Relaxed structures from a DFT study of a Ge dangling bond (backed by two Ge and one Si) near the interface of SiO2 on relaxed Si0.25Ge0.75(001)

They can include metastable forms and reference structures, such as a clean host or a free molecule. Learned potentials proposed many of the starting structures, and made any amorphous part.

A periodic cell (Ge140H7O144Si132, charge +1), relaxed in HSE06:
423
Lattice="11.2212 11.2212 0 -11.2212 11.2212 0 0.0683 0.5976 30.4881" pbc="T T T"
O -0.603 5.621 0.132
O -0.654 16.796 0.097
O -0.082 0.319 0.358
O -0.08 11.516 0.367
O -5.831 9.291 0.458
O 5.351 9.268 0.459
O -7.63 11.107 0.457
O 3.569 11.082 0.454
Ge -4.547 12.391 0.487
Ge 6.67 12.383 0.499
Ge 1.669 18.638 0.472
Si -4.534 6.379 0.731
Ge 1.39 7.164 0.733
Si -6.384 16.024 0.703
Si 4.797 16.04 0.718
Si -4.515 17.599 0.734
Si 0.985 1.476 0.796
Si -1.162 10.384 0.826
Si 10.091 10.367 0.816
Si 0.972 12.695 0.805
Si -1.559 4.514 0.907
Si -1.578 15.719 0.884
Si -5.338 8.367 1.721
Si 5.9 8.368 1.717
Si -8.457 11.588 1.818
Si 2.764 11.596 1.817
Ge 2.984 5.765 1.938
Ge -5.541 14.143 1.935
Ge 5.667 14.15 1.924
Ge 2.903 17.033 1.863
Ge -2.892 11.423 2.036
Ge 8.349 11.409 2.018
Ge 0.104 19.86 1.952
Ge -0.15 3.034 2.098
Ge 0.026 8.688 2.062
Ge -0.159 14.261 2.094
Ge -2.909 5.748 2.328
Ge -2.889 16.971 2.328
Ge -6.935 7.269 3.274
Ge 4.325 7.298 3.311
Ge -4.171 9.819 3.322
Ge 7.066 9.821 3.319
Ge -9.637 10.019 3.309
Ge 1.607 10.04 3.34
Ge -7.055 12.827 3.326
Ge 4.168 12.83 3.328
Ge 1.462 15.623 3.328
Ge 1.433 4.386 3.384
Ge -1.352 18.501 3.423
Ge -1.514 1.603 3.507
Ge -1.407 7.249 3.502
Ge -1.511 12.833 3.507
Ge -4.195 15.412 3.58
Ge 7.012 15.403 3.583
Ge 0.042 0.141 4.732
Si -8.309 8.623 4.749
Ge -5.631 11.312 4.687
Ge 5.594 11.309 4.679
Ge 0.033 11.372 4.748
Si 2.847 2.997 4.783
Ge 5.586 5.745 4.793
Ge 0.032 5.788 4.82
Si 2.916 8.623 4.772
Si 8.483 8.612 4.831
Si 2.827 14.229 4.761
Ge 0.037 17.006 4.773
Ge 5.568 16.976 4.775
Si -2.775 8.633 4.868
Si -2.782 2.939 4.988
Si -2.78 14.163 4.993
Ge 1.43 1.591 6.14
Si -6.991 9.977 6.15
Ge 1.44 12.82 6.139
Ge 1.476 18.444 6.125
Si -1.37 4.37 6.219
Si 4.187 4.373 6.178
Ge -4.177 7.161 6.162
Ge 1.48 7.229 6.152
Si -1.36 9.992 6.177
Si 4.242 9.983 6.159
Si 9.864 9.987 6.162
Ge -4.223 12.709 6.191
Ge 6.997 12.705 6.189
Si -1.355 15.605 6.198
Si 4.18 15.591 6.163
Ge -4.151 18.391 6.151
Ge 5.637 8.597 7.545
Ge 5.59 14.189 7.548
Ge 0.031 2.981 7.582
Ge -2.764 5.765 7.59
Ge 2.832 5.771 7.579
Ge -5.598 8.602 7.551
Ge 0.025 8.606 7.574
Ge 8.472 11.344 7.578
Ge -8.369 11.377 7.551
Ge -2.753 11.351 7.588
Ge 2.851 11.381 7.551
Ge -5.626 14.187 7.558
Ge 0.029 14.209 7.573
Ge -2.754 16.983 7.583
Ge 2.827 16.994 7.563
Ge 0.029 19.821 7.559
Ge 1.444 4.359 9.011
Ge -7.003 7.199 8.98
Ge -1.392 7.201 9.012
Ge 4.229 7.203 8.982
Ge -9.766 9.972 9.001
Ge -4.163 9.952 9
Ge 1.46 9.978 9.007
Ge 7.063 9.953 8.998
Ge -7.016 12.807 9.014
Ge -1.379 12.805 8.998
Ge 4.207 12.809 9.012
Ge 9.839 12.796 8.998
Ge -4.163 15.555 8.989
Ge 1.445 15.583 9.004
Ge 7.049 15.55 8.99
Ge -1.387 18.424 9.006
Ge -0.001 5.744 10.406
Si -2.79 8.59 10.404
Si 2.859 8.586 10.399
Ge -5.576 11.383 10.403
Ge 0.029 11.384 10.417
Ge 5.647 11.384 10.399
Si -8.376 14.216 10.411
Si -2.749 14.191 10.394
Si 2.844 14.219 10.407
Si 8.47 14.189 10.391
Ge -5.604 16.979 10.38
Ge 0.001 16.966 10.402
Ge 5.611 16.98 10.378
Si -2.786 19.809 10.401
Si 2.855 19.806 10.399
Ge 0.03 22.6 10.417
Si -6.979 9.966 11.748
Si -1.411 9.967 11.737
Si 4.245 9.968 11.748
Si -1.41 21.186 11.738
Si -1.398 4.331 11.775
Ge -4.194 7.182 11.776
Ge 1.456 7.156 11.763
Ge -9.761 12.834 11.805
Ge -4.136 12.82 11.796
Ge 1.461 12.837 11.805
Ge 7.084 12.819 11.795
Si -7.003 15.594 11.766
Si -1.395 15.555 11.776
Si 4.215 15.594 11.766
Ge -4.19 18.404 11.776
Ge 1.454 18.377 11.763
Ge -2.796 5.722 13.146
Ge -0.038 8.549 13.087
Ge -8.307 11.386 13.148
Ge 2.915 11.388 13.147
Ge -2.794 16.944 13.147
Ge -0.038 19.769 13.089
Ge 0.018 3.013 13.224
Ge 2.832 5.716 13.21
Ge -5.638 8.579 13.191
Ge 5.585 8.579 13.19
Ge -2.73 11.365 13.187
Ge 8.491 11.364 13.186
Ge 0.019 14.236 13.225
Ge -5.563 14.281 13.164
Ge 5.657 14.281 13.163
Ge 2.831 16.937 13.21
Ge 1.4 9.961 14.412
Ge 1.4 21.181 14.414
Ge -1.383 7.091 14.546
Ge -1.382 18.312 14.549
Ge 4.135 7.201 14.637
Ge -4.13 9.917 14.576
Ge 7.093 9.917 14.576
Ge -6.878 12.828 14.575
Ge -1.377 12.823 14.639
Ge 4.343 12.828 14.575
Ge 9.843 12.821 14.639
Ge 4.133 18.421 14.638
Ge 1.452 4.344 14.728
Ge 1.452 15.566 14.731
Ge -4.218 15.683 14.684
Ge 7.001 15.682 14.684
Si -2.711 8.521 15.929
Si 2.657 8.607 15.923
Ge 0.098 11.347 15.942
Si -2.71 19.743 15.931
Si 2.656 19.827 15.925
Ge 0.098 22.567 15.942
Ge -5.459 11.367 15.99
Ge 5.762 11.367 15.99
Si -8.324 14.097 16.039
Si 2.897 14.097 16.04
Si -2.79 14.243 15.992
Si 8.43 14.242 15.991
Ge 0.013 5.817 16.13
Ge 5.567 5.929 16.14
Ge 0.014 17.039 16.133
Ge 5.566 17.149 16.14
Ge -7.447 10.382 17.029
Ge 3.775 10.381 17.029
Si -0.909 9.515 17.094
Si -9.168 12.092 17.116
Si 2.054 12.091 17.117
Si -0.908 20.736 17.096
Si 0.823 7.837 17.25
Si -4.007 12.776 17.338
Si 7.214 12.775 17.337
Si 0.823 19.058 17.255
Si -4.156 7.384 17.429
Si 7.066 7.385 17.429
Si -6.949 15.523 17.378
Si 4.272 15.522 17.38
Ge -1.307 4.203 17.489
Ge -1.307 15.425 17.491
H -0.285 3.16 17.964
H -0.285 14.381 17.966
O -2.805 12.137 18.288
O 8.415 12.136 18.287
O -3.467 6.267 18.376
O -3.464 17.491 18.377
O 3.302 5.077 18.494
O -4.719 8.541 18.462
O 6.501 8.542 18.461
H -7.247 10.027 18.499
H 3.975 10.025 18.499
Si -5.674 13.894 18.535
Si 5.548 13.893 18.535
O 3.304 16.297 18.497
O -1.334 9.951 18.625
O -1.332 21.174 18.628
O -9.362 12.048 18.772
O 1.861 12.046 18.774
O 1.012 7.714 18.898
O 1.013 18.935 18.903
O -6.864 12.842 18.958
O 4.358 12.841 18.96
Si -2.332 5.498 19.225
Si -2.331 16.72 19.227
Si -2.21 11.088 19.366
Si 9.012 11.089 19.367
O 0.904 5.234 19.652
Si -8.294 12.822 19.712
Si 2.928 12.821 19.713
O 0.906 16.455 19.653
Si 2.391 4.636 19.759
O -1.273 6.603 19.779
Si 2.392 15.856 19.761
O -1.271 17.823 19.784
O 2.281 3.056 19.858
Si 6.664 9.161 19.95
O 2.282 14.276 19.858
O -5.004 14.397 19.918
O 6.22 14.396 19.918
Si 0.327 6.713 19.969
Si -4.558 9.162 19.951
O -3.507 10.38 20.031
O 7.716 10.379 20.031
Si 0.329 17.933 19.974
O -3.064 4.819 20.508
O -6.003 9.693 20.483
O 5.22 9.695 20.484
O -1.241 11.83 20.452
O 9.979 11.835 20.453
O -3.065 16.04 20.508
O -4.065 8.02 21.005
O 7.155 8.016 21.002
Si -4.508 15.48 20.985
Si 6.715 15.479 20.985
O -5.628 16.642 21.053
O 5.593 16.64 21.055
O 2.998 5.14 21.154
O -8.03 12.224 21.171
O 3.193 12.224 21.173
O 2.999 16.359 21.157
O 3.994 7.519 21.279
O 3.994 18.737 21.283
O 0.669 7.171 21.475
O 0.674 18.387 21.48
Si 4.237 5.983 21.707
Si -6.787 9.003 21.73
Si 4.437 9.004 21.73
Si 4.237 17.201 21.711
Si -0.648 11.472 21.925
Si 10.572 11.468 21.925
O -8.081 9.839 22.19
O 3.145 9.84 22.193
O -1.157 9.965 22.171
O -10.263 11.461 22.173
O 0.96 11.457 22.172
O -1.152 21.178 22.157
Si -8.656 11.351 22.363
Si 2.567 11.35 22.364
O -4.363 14.711 22.383
O 6.86 14.71 22.384
Si -4.279 8.01 22.611
Si 6.945 8.006 22.609
O -5.67 8.812 22.915
O 5.555 8.809 22.914
O -1.299 12.476 23.002
O 9.913 12.46 23.008
Si 0.509 6.918 23.057
Si 0.516 18.141 23.064
O -4.33 6.497 23.16
O -4.328 17.715 23.161
O 4.219 5.831 23.316
O 4.221 17.046 23.32
O -0.199 5.501 23.364
O -3.065 8.688 23.381
O 8.163 8.682 23.373
O -0.195 16.728 23.38
Si -1.548 9.156 23.497
Si -1.543 20.376 23.488
O -0.461 8.01 23.72
O -0.45 19.238 23.722
O 1.929 7.001 23.804
O -8.117 11.875 23.797
O 3.101 11.875 23.801
O 1.939 18.222 23.808
Si -4.637 14.269 23.903
Si 6.581 14.269 23.903
O -6.008 13.443 24.059
O 5.208 13.443 24.056
O -1.359 3.459 24.315
O -3.483 13.232 24.344
Si -1.874 13.192 24.324
O 7.731 13.231 24.349
Si 9.34 13.178 24.33
O -1.36 14.696 24.324
Si 3.208 6.308 24.485
Si 3.213 17.525 24.492
Si -1.088 4.996 24.61
Si -4.048 5.925 24.65
Si -1.082 16.23 24.631
Si -4.045 17.147 24.653
O -2.448 5.838 24.821
O -1.545 10.079 24.788
O -4.643 15.642 24.785
O 6.573 15.642 24.783
O -2.446 17.07 24.831
O -1.545 21.31 24.77
Si -7.129 12.601 24.857
Si 4.09 12.602 24.858
O 2.8 5.017 25.349
O 3.931 7.388 25.44
O 2.803 16.235 25.358
O 3.942 18.601 25.446
O -4.686 6.982 25.711
O 6.524 6.981 25.71
O -1.371 12.466 25.683
O 9.831 12.456 25.695
O -8.016 13.664 25.68
O 3.207 13.663 25.686
O -6.465 11.577 25.941
O 4.755 11.578 25.942
O -0.258 5.128 25.984
Si -0.979 10.935 25.986
Si 10.235 10.922 25.988
O -0.253 16.363 26.003
O 0.629 10.77 26.115
O 0.625 22.003 26.106
Si 3.224 3.876 26.395
Si -6.02 7.59 26.436
Si 5.192 7.592 26.43
Si 3.23 15.095 26.404
O -5.988 9.156 26.863
O 5.228 9.157 26.862
O -6.567 15.413 27.072
O 4.664 15.412 27.076
Si -6.706 10.577 27.204
Si 4.518 10.58 27.207
O 9.589 10.315 27.344
O -8.31 10.419 27.368
O -1.63 10.364 27.358
O 2.913 10.421 27.382
Si -9.788 11.018 27.49
Si 1.435 11.02 27.498
O 2.186 3.841 27.608
Si -0.5 5.047 27.561
O 2.199 15.052 27.622
Si -0.49 16.294 27.586
O 5.003 6.716 27.782
O -9.874 12.59 27.807
O 1.326 12.588 27.813
O 5.027 17.934 27.787
O -1.983 5.584 27.949
O -1.991 16.796 27.948
O -0.276 3.541 28.135
O -0.271 14.775 28.145
O 0.573 6.076 28.243
Si -5.983 16.391 28.206
Si 5.244 16.386 28.216
O -4.424 15.988 28.343
O 0.579 17.31 28.269
Si 1.186 2.856 28.374
Si 1.182 14.081 28.382
O 6.806 15.976 28.358
O -6.182 11.157 28.647
Si -0.917 9.777 28.674
O 0.654 10.209 28.672
O 5.041 11.153 28.652
Si -0.916 20.977 28.678
O 0.643 21.447 28.661
O -0.897 8.167 28.79
O -0.877 19.379 28.847
Si -3.143 5.437 29.064
Si -3.148 16.657 29.06
Si 0.127 7.084 29.409
Si 0.174 18.304 29.484
O -6.703 16.203 29.646
O -3.669 6.833 29.743
H -3.784 13.549 29.739
H 7.413 13.538 29.736
O 4.523 16.198 29.65
O -3.681 18.056 29.735
O 1.56 2.841 29.938
O -1.714 10.358 29.943
O 9.505 10.386 29.926
O 1.559 14.042 29.944
O -2.5 4.504 30.244
O -2.555 15.704 30.25
Si -6.118 11.326 30.279
Si 5.094 11.317 30.286
H 2.748 20.251 30.426

A periodic cell (Ge140H7O144Si132, net moment 1 μB), relaxed in HSE06:
423
Lattice="11.2212 11.2212 0 -11.2212 11.2212 0 0.0683 0.5976 30.4881" pbc="T T T"
O -0.657 5.564 0.092
O -0.65 16.797 0.109
O -0.079 0.309 0.366
O -0.084 11.537 0.364
Ge 1.691 7.446 0.484
O -5.831 9.29 0.46
O 5.371 9.279 0.463
O -7.629 11.106 0.462
O 3.579 11.098 0.458
Ge -4.54 12.393 0.501
Ge 6.673 12.384 0.5
Ge 1.674 18.639 0.49
Si 4.808 4.822 0.722
Si -4.531 6.375 0.742
Si 4.801 16.04 0.725
Si -4.526 17.598 0.741
Si 0.98 1.476 0.806
Si -1.134 10.37 0.829
Si 10.089 10.366 0.829
Si 0.977 12.7 0.806
Si -1.58 4.495 0.892
Si -1.577 15.72 0.895
Si -5.332 8.367 1.723
Si 5.888 8.364 1.724
Si -8.455 11.592 1.823
Si 2.76 11.588 1.822
Ge 2.92 5.819 1.866
Ge 5.671 14.149 1.929
Ge -5.548 14.153 1.931
Ge 2.907 17.03 1.874
Ge 0.104 8.64 1.956
Ge -2.875 11.41 2.031
Ge 8.346 11.408 2.028
Ge 0.103 19.859 1.964
Ge -0.157 3.037 2.099
Ge -0.157 14.259 2.102
Ge -2.897 5.748 2.331
Ge -2.896 16.97 2.332
Ge 1.458 4.402 3.336
Ge -6.929 7.27 3.279
Ge 4.297 7.269 3.285
Ge -4.161 9.817 3.323
Ge 7.061 9.816 3.32
Ge -9.635 10.022 3.314
Ge 1.582 10.021 3.315
Ge -7.052 12.832 3.329
Ge 4.167 12.828 3.327
Ge 1.462 15.622 3.335
Ge -1.364 7.276 3.432
Ge -1.358 18.497 3.429
Ge -1.511 1.605 3.508
Ge -1.51 12.826 3.51
Ge -4.202 15.41 3.585
Ge 7.018 15.408 3.582
Ge 0.041 0.142 4.737
Ge -5.628 11.31 4.682
Ge 5.593 11.308 4.679
Ge 0.04 11.363 4.739
Si 2.832 3.008 4.766
Ge -5.648 5.753 4.778
Ge 0.034 5.787 4.777
Ge 5.575 5.753 4.782
Si -8.307 8.622 4.752
Si -2.746 8.615 4.839
Si 2.914 8.623 4.75
Si 8.479 8.612 4.835
Si 2.83 14.227 4.764
Ge 0.035 17.005 4.778
Si -2.781 2.94 4.989
Si -2.78 14.161 4.991
Ge 1.437 1.594 6.135
Ge -4.161 7.164 6.148
Ge 1.477 7.224 6.126
Si -6.986 9.977 6.15
Si 4.235 9.976 6.149
Ge 1.437 12.815 6.135
Ge -4.157 18.386 6.148
Ge 1.476 18.444 6.126
Si -1.358 4.381 6.199
Si 4.183 4.371 6.167
Si -1.358 9.987 6.165
Si 9.864 9.986 6.163
Ge -4.223 12.707 6.189
Ge 6.998 12.706 6.187
Si -1.357 15.602 6.2
Si 4.182 15.591 6.165
Ge -5.589 8.598 7.541
Ge 5.634 8.597 7.539
Ge -8.37 11.377 7.547
Ge 2.852 11.377 7.546
Ge 5.592 14.187 7.548
Ge 0.031 2.985 7.57
Ge -2.758 5.763 7.58
Ge 2.827 5.773 7.565
Ge 0.029 8.6 7.561
Ge -2.751 11.345 7.58
Ge 8.471 11.345 7.578
Ge -5.629 14.187 7.55
Ge 0.031 14.206 7.571
Ge -2.757 16.984 7.581
Ge 2.828 16.993 7.564
Ge 0.029 19.821 7.56
Ge -1.38 1.579 8.991
Ge 1.444 4.36 9.003
Ge -6.997 7.2 8.975
Ge -1.389 7.201 9.004
Ge 4.225 7.201 8.974
Ge -9.763 9.973 9
Ge -4.161 9.951 8.995
Ge 1.459 9.973 8.999
Ge 7.06 9.951 8.994
Ge -7.016 12.807 9.009
Ge -1.38 12.801 8.992
Ge 4.206 12.807 9.008
Ge -4.166 15.552 8.985
Ge 1.445 15.581 9.003
Ge 7.054 15.552 8.984
Ge -1.389 18.422 9.005
Ge -0.001 5.743 10.4
Si -2.787 8.588 10.4
Si 2.858 8.585 10.395
Ge -5.575 11.382 10.397
Ge 0.03 11.38 10.411
Ge 5.646 11.382 10.396
Si -8.377 14.217 10.406
Si -2.75 14.19 10.389
Si 2.845 14.217 10.406
Si 8.471 14.19 10.388
Ge -5.607 16.979 10.374
Ge 0 16.965 10.4
Ge 5.614 16.978 10.374
Si -2.787 19.809 10.399
Si 2.858 19.806 10.395
Ge 0.029 22.602 10.411
Si -6.977 9.966 11.746
Si -1.41 9.966 11.734
Si 4.244 9.966 11.745
Si -1.41 21.187 11.734
Si -1.397 4.332 11.773
Ge -4.193 7.181 11.773
Ge 1.455 7.155 11.759
Ge -9.761 12.834 11.801
Ge -4.137 12.819 11.792
Ge 1.46 12.834 11.801
Ge 7.085 12.819 11.791
Si -7.004 15.594 11.763
Si -1.396 15.553 11.773
Si 4.217 15.593 11.763
Ge -4.193 18.402 11.773
Ge 1.455 18.376 11.759
Ge -2.795 5.723 13.145
Ge -0.037 8.548 13.085
Ge -8.307 11.386 13.145
Ge 2.914 11.386 13.145
Ge -2.795 16.944 13.145
Ge -0.038 19.77 13.085
Ge 0.019 3.014 13.221
Ge 2.831 5.716 13.207
Ge -5.637 8.578 13.189
Ge 5.585 8.579 13.189
Ge -2.73 11.364 13.184
Ge 8.491 11.364 13.183
Ge 0.019 14.235 13.221
Ge -5.564 14.28 13.16
Ge 5.657 14.28 13.16
Ge 2.831 16.937 13.207
Ge 1.4 9.96 14.412
Ge 1.4 21.181 14.412
Ge -1.383 7.093 14.547
Ge -1.383 18.314 14.547
Ge 4.132 7.201 14.636
Ge -4.129 9.917 14.576
Ge 7.092 9.917 14.575
Ge -6.878 12.827 14.574
Ge -1.378 12.821 14.636
Ge 4.343 12.827 14.574
Ge 9.844 12.821 14.637
Ge 4.133 18.422 14.636
Ge 1.451 4.344 14.727
Ge 1.452 15.566 14.727
Ge -4.22 15.681 14.682
Ge 7.002 15.681 14.682
Si -2.71 8.523 15.932
Si 2.656 8.606 15.925
Ge 0.098 11.346 15.942
Si -2.71 19.745 15.932
Si 2.656 19.827 15.925
Ge 0.098 22.568 15.942
Ge -5.459 11.367 15.99
Ge 5.762 11.367 15.99
Si -8.325 14.097 16.038
Si 2.897 14.097 16.038
Si -2.792 14.241 15.99
Si 8.43 14.24 15.99
Ge 0.013 5.819 16.131
Ge 5.566 5.929 16.137
Ge 0.013 17.04 16.13
Ge 5.567 17.15 16.137
Ge -7.447 10.382 17.028
Ge 3.774 10.382 17.028
Si -0.908 9.518 17.099
Si -9.168 12.092 17.116
Si 2.053 12.092 17.116
Si -0.908 20.739 17.099
Si 0.822 7.837 17.256
Si -4.007 12.776 17.34
Si 7.214 12.776 17.34
Si 0.822 19.058 17.256
Si -4.157 7.385 17.427
Si 7.064 7.386 17.427
Si -6.95 15.523 17.376
Si 4.271 15.523 17.376
Ge -1.31 4.204 17.487
Ge -1.31 15.426 17.487
H -0.289 3.162 17.967
H -0.289 14.383 17.967
O -2.808 12.141 18.297
O 8.413 12.141 18.297
O -3.468 6.27 18.378
O -3.468 17.492 18.377
O 3.302 5.076 18.494
O -4.72 8.543 18.462
O 6.501 8.543 18.461
H -7.248 10.027 18.499
H 3.973 10.027 18.499
Si -5.675 13.895 18.534
Si 5.546 13.895 18.534
O 3.303 16.297 18.494
O -1.329 9.96 18.631
O -1.329 21.181 18.632
O -9.361 12.047 18.774
O 1.861 12.047 18.774
O 1.011 7.712 18.905
O 1.012 18.933 18.905
O -6.863 12.842 18.958
O 4.358 12.841 18.958
Si -2.334 5.497 19.224
Si -2.334 16.719 19.224
Si -2.21 11.092 19.374
Si 9.012 11.092 19.374
O 0.903 5.23 19.651
Si -8.292 12.82 19.712
Si 2.929 12.82 19.713
O 0.903 16.451 19.65
Si 2.391 4.634 19.758
O -1.274 6.6 19.781
Si 2.392 15.856 19.758
O -1.274 17.821 19.781
O 2.283 3.054 19.859
O 2.284 14.276 19.86
O -5.008 14.4 19.919
O 6.212 14.4 19.919
Si 0.326 6.707 19.974
Si -4.559 9.161 19.951
Si 6.662 9.161 19.95
O -3.505 10.377 20.035
O 7.716 10.377 20.035
Si 0.326 17.929 19.973
O -3.068 4.819 20.507
O -6.002 9.696 20.484
O 5.219 9.695 20.484
O -1.247 11.837 20.464
O 9.974 11.838 20.464
O -3.068 16.04 20.506
O -4.071 8.015 21.003
O 7.151 8.015 21.002
Si -4.511 15.483 20.985
Si 6.71 15.483 20.986
O -5.63 16.645 21.054
O 5.591 16.646 21.054
O 2.997 5.14 21.153
O -8.027 12.225 21.173
O 3.195 12.224 21.173
O 2.996 16.362 21.153
O 3.989 7.52 21.277
O 3.989 18.742 21.278
O 0.666 7.155 21.482
O 0.667 18.376 21.481
Si 4.233 5.985 21.709
Si -6.788 9.005 21.73
Si 4.433 9.004 21.73
Si 4.233 17.207 21.709
Si -0.649 11.476 21.936
Si 10.573 11.476 21.936
O -8.08 9.843 22.192
O 3.142 9.842 22.192
O -1.15 9.965 22.172
O -10.26 11.467 22.175
O 0.961 11.466 22.174
O -1.148 21.185 22.17
Si -8.653 11.355 22.367
Si 2.568 11.354 22.367
O -4.365 14.713 22.383
O 6.855 14.713 22.384
Si -4.28 8.007 22.611
Si 6.942 8.006 22.609
O -5.671 8.809 22.914
O 5.55 8.807 22.913
O -1.297 12.474 23.021
O 9.923 12.472 23.021
Si 0.507 6.909 23.066
Si 0.508 18.13 23.066
O -4.327 6.496 23.163
O -4.325 17.716 23.162
O 4.217 5.833 23.316
O 4.216 17.055 23.317
O -0.2 5.495 23.384
O -3.065 8.691 23.371
O 8.156 8.692 23.369
O -0.198 16.716 23.384
Si -1.547 9.154 23.495
Si -1.547 20.375 23.494
O -0.464 8.005 23.718
O -0.465 19.226 23.717
O 1.93 6.998 23.807
O -8.115 11.878 23.802
O 3.105 11.877 23.802
O 1.93 18.221 23.807
Si -4.64 14.273 23.904
Si 6.58 14.273 23.905
O -6.008 13.441 24.056
O 5.212 13.44 24.056
O -3.483 13.242 24.346
Si -1.874 13.184 24.347
O 7.736 13.242 24.346
Si 9.345 13.183 24.348
O -1.342 3.46 24.361
O -1.341 14.682 24.363
Si 3.209 6.307 24.492
Si 3.208 17.529 24.492
Si -1.082 5.002 24.645
Si -1.079 16.224 24.645
Si -4.049 5.928 24.657
Si -4.047 17.149 24.656
O -2.451 5.836 24.831
O -1.547 10.076 24.784
O -4.653 15.646 24.784
O 6.566 15.646 24.784
O -2.449 17.058 24.831
O -1.547 21.296 24.782
Si -7.127 12.605 24.863
Si 4.093 12.604 24.863
O 2.803 5.014 25.353
O 3.935 7.387 25.442
O 2.803 16.237 25.352
O 3.934 18.61 25.442
O -4.696 6.988 25.709
O 6.527 6.988 25.708
O -1.401 12.444 25.707
O 9.817 12.443 25.707
O -8.01 13.668 25.684
O 3.209 13.669 25.683
O -6.46 11.581 25.944
O 4.758 11.581 25.945
O -0.252 5.163 26.012
Si -0.99 10.914 26.001
Si 10.23 10.912 26.001
O -0.249 16.386 26.012
O 0.621 10.778 26.113
O 0.621 22 26.111
Si 3.23 3.879 26.406
Si -6.029 7.595 26.438
Si 5.193 7.594 26.436
Si 3.227 15.1 26.405
O -5.998 9.161 26.863
O 5.225 9.16 26.86
O -6.559 15.419 27.075
O 4.659 15.418 27.076
Si -6.707 10.585 27.212
Si 4.512 10.582 27.212
O -1.634 10.309 27.357
O 9.587 10.304 27.355
O -8.313 10.438 27.37
O 2.907 10.431 27.37
Si -9.793 11.03 27.496
Si 1.429 11.027 27.498
O 2.197 3.841 27.62
Si -0.488 5.086 27.597
O 2.193 15.061 27.618
Si -0.486 16.303 27.597
O 5.014 6.717 27.784
O -9.893 12.603 27.799
O 1.333 12.6 27.803
O 5.011 17.938 27.785
O -1.99 5.584 27.959
O -1.987 16.806 27.956
O -0.269 3.564 28.148
O -0.272 14.78 28.143
Si -5.976 16.392 28.218
Si 5.241 16.392 28.219
O 0.584 6.102 28.273
O -4.415 15.989 28.341
O 6.802 15.987 28.342
O 0.586 17.313 28.282
Si 1.182 2.868 28.384
Si 1.182 14.086 28.383
Si -0.915 9.758 28.695
O 0.644 10.232 28.67
O -6.18 11.16 28.653
O 5.037 11.155 28.654
Si -0.913 20.976 28.692
O 0.643 21.455 28.667
O -0.875 8.162 28.86
O -0.868 19.38 28.859
Si -3.149 5.435 29.071
Si -3.145 16.659 29.069
Si 0.177 7.087 29.497
Si 0.182 18.305 29.501
O -3.688 6.83 29.745
H -3.787 13.545 29.744
H 7.42 13.536 29.738
O -6.691 16.202 29.654
O 4.525 16.204 29.654
O -3.681 18.055 29.744
O 1.565 2.828 29.944
O -1.719 10.39 29.936
O 9.505 10.385 29.936
O 1.562 14.053 29.944
O -2.556 4.478 30.256
Si -6.113 11.33 30.289
Si 5.096 11.32 30.291
O -2.548 15.704 30.254
H 2.75 20.253 30.445
